Relaxed crystal structures

AlBO3 (C2/m), relaxed in r2SCAN:
{"group": "C2/m", "cell": {"a": 4.674, "b": 7.889, "c": 4.423, "beta": 109.3}, "sites": [["Al", "4g", 0, 0.3254, 0], ["B", "4i", 0.1478, 0, 0.3462], ["O", "4i", 0.7839, 0, 0.2912], ["O", "8j", 0.2434, 0.1517, 0.2316]]}

Al3SiO5N (P1), relaxed in r2SCAN:
{"group": "P1", "cell": {"a": 5.084, "b": 5.113, "c": 5.126, "alpha": 55.46, "beta": 55.55, "gamma": 55.07}, "sites": [["Si", "1a", 0.352, 0.352, 0.352], ["Al", "1a", 0.1502, 0.1572, 0.1212], ["Al", "1a", 0.6356, 0.6687, 0.641], ["Al", "1a", 0.8424, 0.8801, 0.832], ["O", "1a", 0.5526, 0.9655, 0.2345], ["O", "1a", 0.2386, 0.5674, 0.944], ["O", "1a", 0.9542, 0.2701, 0.5325], ["N", "1a", 0.4494, 0.0773, 0.7176], ["O", "1a", 0.7299, 0.445, 0.0583], ["O", "1a", 0.0792, 0.7392, 0.4255]]}

Si2ON2 (C2/c), no spin, relaxed in r2SCAN:
{"group": "C2/c", "cell": {"a": 7.876, "b": 4.793, "c": 5.017, "beta": 122.14}, "sites": [["Si", "8f", 0.105, 0.2259, 0.0634], ["O", "4e", 0, 0.4184, 0.25], ["N", "8f", 0.1542, 0.1089, 0.7524]]}

Al3BO6 (P31m), relaxed in r2SCAN:
{"group": "P31m", "cell": {"a": 4.98, "c": 4.314}, "sites": [["Al", "3c", 0.3364, 0, 0], ["B", "1a", 0, 0, 0.413], ["O", "3c", 0.7288, 0, 0.26], ["O", "1a", 0, 0, 0.7477], ["O", "2b", "1/3", "2/3", 0.84]]}
